Relaxed structures: Fm-3m Xe(110) on Fd-3m ZnGa2O4(110)

2 cells of Xe(110) on 1 of ZnGa2O4(110), with [001] along [1-10]; the film is strained by −3.9% and −3.9% in the plane and +4.6% along its normal. The learned potential PET-MAD placed the film on the substrate, for up to three pairs of terminations. DFT then relaxed up to 6 Å on each side of the interface, with the rest of the substrate held and the rest of the film rigid, and the same atoms of each slab alone.

The interface (Ga28O56Xe18Zn14), relaxed in r2SCAN+rVV10:
116
Lattice="5.8848 0 0 0 8.3223 0 0 0 53.76" pbc="T T F"
O 2.953 4.869 6.552
O 2.944 1.288 6.933
Ga 2.947 3.179 6.976
Zn 2.944 6.181 7.946
Ga 1.605 0.915 8.335
Ga 4.281 0.913 8.337
O 1.551 2.928 8.302
O 4.336 2.924 8.307
O 1.428 7.407 8.257
O 4.459 7.407 8.257
Zn 0 3.943 8.559
O 0.002 0.962 9.441
Ga 0.002 7.223 9.514
O 2.943 1.165 9.706
Ga 2.942 3.124 9.788
O 2.942 5.07 9.817
O 0.001 5.299 9.83
Zn 0 2.032 11.152
O 1.576 3.222 11.188
O 4.307 3.221 11.189
Ga 1.485 5.237 11.17
Ga 4.399 5.237 11.169
O 1.31 7.183 11.154
O 4.574 7.184 11.155
Zn 2.942 8.228 11.228
O 2.942 5.106 12.499
O 0 5.296 12.499
Ga 2.942 3.121 12.633
Ga 0 7.282 12.633
O 0 0.945 12.767
O 2.942 1.135 12.767
Ga 1.471 1.04 14.104
Ga 4.414 1.04 14.104
O 1.605 3.026 14.104
O 4.279 3.026 14.104
Zn 0 4.161 14.104
Zn 2.942 6.242 14.104
O 1.337 7.377 14.104
O 4.548 7.377 14.104
O 0 0.945 15.441
O 2.942 1.135 15.441
Ga 2.942 3.121 15.575
Ga 0 7.282 15.575
O 2.942 5.106 15.71
O 0 5.296 15.71
Zn 2.942 0 17.047
Zn 0 2.081 17.047
O 1.605 3.216 17.047
O 4.279 3.216 17.047
Ga 1.471 5.202 17.047
Ga 4.414 5.202 17.047
O 1.337 7.187 17.047
O 4.548 7.187 17.047
O 2.942 5.106 18.384
O 0 5.296 18.384
Ga 2.942 3.121 18.518
Ga 0 7.282 18.518
O 0 0.945 18.652
O 2.942 1.135 18.652
Ga 1.471 1.04 19.989
Ga 4.414 1.04 19.989
O 1.605 3.026 19.989
O 4.279 3.026 19.989
Zn 0 4.161 19.989
Zn 2.942 6.242 19.989
O 1.337 7.377 19.989
O 4.548 7.377 19.989
O 0 0.945 21.326
O 2.942 1.135 21.326
Ga 2.942 3.121 21.46
Ga 0 7.282 21.46
O 2.942 5.106 21.595
O 0 5.296 21.595
Zn 0.001 2.041 22.942
O 1.581 3.224 22.902
O 4.304 3.224 22.902
Ga 1.482 5.236 22.924
Ga 4.404 5.235 22.924
O 1.311 7.184 22.937
O 4.574 7.183 22.938
Zn 2.943 8.238 22.872
Ga 2.943 3.126 24.305
O 2.943 5.076 24.271
O 0 5.297 24.272
O 2.944 1.167 24.398
O 0 0.964 24.649
Ga 0.002 7.227 24.57
Zn 0.001 3.982 25.605
Ga 1.598 0.918 25.759
Ga 4.289 0.919 25.76
O 1.557 2.94 25.782
O 4.329 2.94 25.781
O 1.428 7.407 25.828
O 4.46 7.408 25.826
Zn 2.944 6.171 26.105
Ga 2.944 3.175 27.112
O 2.943 1.281 27.16
O 2.944 4.871 27.523
Xe 0.009 5.74 28.695
Xe 5.884 1.564 28.909
Xe 2.944 3.687 30.997
Xe 2.942 7.82 30.965
Xe 0.004 1.611 33.292
Xe 5.884 5.771 33.292
Xe 2.948 3.698 35.53
Xe 2.948 7.859 35.53
Xe 0.006 1.618 37.794
Xe 0.006 5.779 37.794
Xe 2.948 3.698 40.058
Xe 2.948 7.859 40.058
Xe 5.866 1.615 42.379
Xe 5.866 5.777 42.379
Xe 2.914 3.677 44.664
Xe 2.914 7.838 44.664
Xe 5.859 1.632 47.003
Xe 5.859 5.794 47.003

The strained slab of Fm-3m Xe(110) alone (Xe18), relaxed in r2SCAN+rVV10:
18
Lattice="5.8848 0 0 0 8.3223 0 0 0 32" pbc="T T F"
Xe 5.883 1.618 6.753
Xe 5.867 5.78 6.79
Xe 2.938 3.705 9.15
Xe 2.932 7.872 9.151
Xe 0.003 1.631 11.441
Xe 0.002 5.792 11.446
Xe 2.951 3.711 13.773
Xe 2.951 7.872 13.773
Xe 0.008 1.63 16.037
Xe 0.008 5.791 16.037
Xe 2.951 3.711 18.301
Xe 2.951 7.872 18.301
Xe 5.868 1.628 20.622
Xe 5.868 5.789 20.622
Xe 2.917 3.69 22.907
Xe 2.917 7.851 22.907
Xe 5.861 1.645 25.247
Xe 5.861 5.806 25.247
